Relaxed structures from a DFT study of the reaction C4H4N* + H* → pyrrole at a full inhibitor layer of pyrrole (bound by pyrrole + OH* → C4H4N* + H2O; 2.7 per nm²) on amorphous Al2O3 with 7.2 OH per nm²

They can include metastable forms and reference structures, such as a clean host or a free molecule. Learned potentials proposed many of the starting structures, and made any amorphous part.

A slab (Al36C8H18N2O58), relaxed in r2SCAN+rVV10 with the first 52 atoms held:
122
Lattice="10.3634 0 0 -0.0736 10.699 0 0 0 30" pbc="T T F"
H 0.559 4.656 6
H 9.607 0.713 6.199
H 5.632 10.403 6.731
O 0.467 5.129 6.829
O 9.748 10.666 6.761
H 9.216 6.821 7.071
O 5.081 10.394 7.52
H 5.85 3.325 7.611
H 1.074 0.032 7.696
O 8.667 6.339 7.703
O 9.895 2.857 7.856
O 7.309 9.059 7.923
O 7.394 1.112 8.008
O 5.21 2.731 8.013
O 2.407 3.369 8.13
Al 9.449 4.684 8.081
Al 1.776 5.05 8.104
O 2.843 6.349 8.106
Al 8.641 10.293 8.097
O 1.708 0.529 8.281
Al 1.059 2.227 8.485
Al 5.694 1.061 8.626
O 7.882 4.029 8.639
O 9.609 8.793 8.656
Al 8.473 2.212 8.85
Al 5.698 9.097 8.78
Al 8.071 7.672 8.858
O 3.776 9.044 9.201
Al 3.864 3.176 9.336
O 0.419 4.942 9.326
O 9.387 0.712 9.424
Al 3.141 7.388 9.432
O 4.031 1.361 9.509
O 6.329 7.542 9.528
Al 2.936 10.63 9.5
O 5.972 10.427 9.972
Al 6.879 4.149 10.114
O 0.801 2.328 10.245
O 5.134 4.168 10.174
Al 10.305 8.272 10.16
O 1.593 7.613 10.329
O 9.011 7.104 10.36
O 7.605 2.534 10.503
O 2.728 4.054 10.619
Al 0.226 0.58 10.739
O 4.096 6.629 10.674
Al 0.954 4.024 10.781
O 1.936 10.629 10.955
O 7.274 5.504 11.122
Al 5.875 6.843 11.183
O 9.971 9.604 11.252
Al 4.009 4.947 11.604
Al 8.879 5.935 11.692
Al 5.947 10.143 11.686
O 10.104 4.623 11.95
Al 8.071 1.757 12.061
Al 1.984 7.256 12.054
O 9.819 1.338 12.191
O 6.335 8.415 12.199
O 7.314 0.257 12.424
O 2.5 5.651 12.62
O 5.226 5.957 12.617
O 4.465 10.595 12.638
O 0.333 7.514 12.749
Al 2.582 10.439 12.654
O 4.478 3.568 12.827
O 2.792 8.557 12.91
Al 10.089 9.211 12.908
O 7.514 2.956 13.191
O 2.323 1.473 13.311
O 8.683 5.998 13.492
O 0.942 10.251 13.534
Al 0.446 1.274 13.692
Al 5.978 3.284 13.848
Al 9.829 4.46 13.821
Al 7.088 8.603 13.842
Al 3.5 2.57 13.865
O 8.851 8.692 14.03
O 0.196 2.938 14.227
Al 5.174 6.196 14.311
Al 5.021 0.072 14.396
Al 2.317 5.44 14.367
Al 10.006 7.139 14.505
O 4.992 1.857 14.603
O 0.63 5.621 14.597
Al 2.84 8.402 14.693
O 6.541 7.193 14.762
O 6.549 10.057 14.809
O 6.059 4.746 14.908
O 3.527 6.695 14.895
O 9.514 0.855 14.972
O 2.886 3.863 14.97
Al 7.678 5.663 15.029
O 3.704 9.809 15.144
O 8.688 4.217 15.271
O 1.128 8.114 15.318
Al 8.057 0.116 15.594
Al 9.308 2.59 15.61
H 2.561 3.562 15.86
O 8.904 6.726 15.926
H 0.833 8.654 16.068
O 7.677 1.782 16.197
H 1.405 1.043 16.64
H 8.599 7.38 16.575
H 6.975 2.143 16.739
N 0.191 2.77 17.019
N 8.374 9.707 17.025
C 1.348 2.032 17.071
H 6.51 8.708 17.328
H 0.031 10.298 17.39
C 0.465 3.977 17.615
H 10.081 4.755 17.639
C 2.348 2.756 17.701
C 7.533 8.818 17.655
C 9.597 9.62 17.655
H 3.343 2.403 17.929
C 1.773 4.009 18.054
H 2.252 4.82 18.581
C 8.217 8.167 18.665
C 9.537 8.681 18.664
H 7.813 7.417 19.326
H -0.024 8.41 19.331
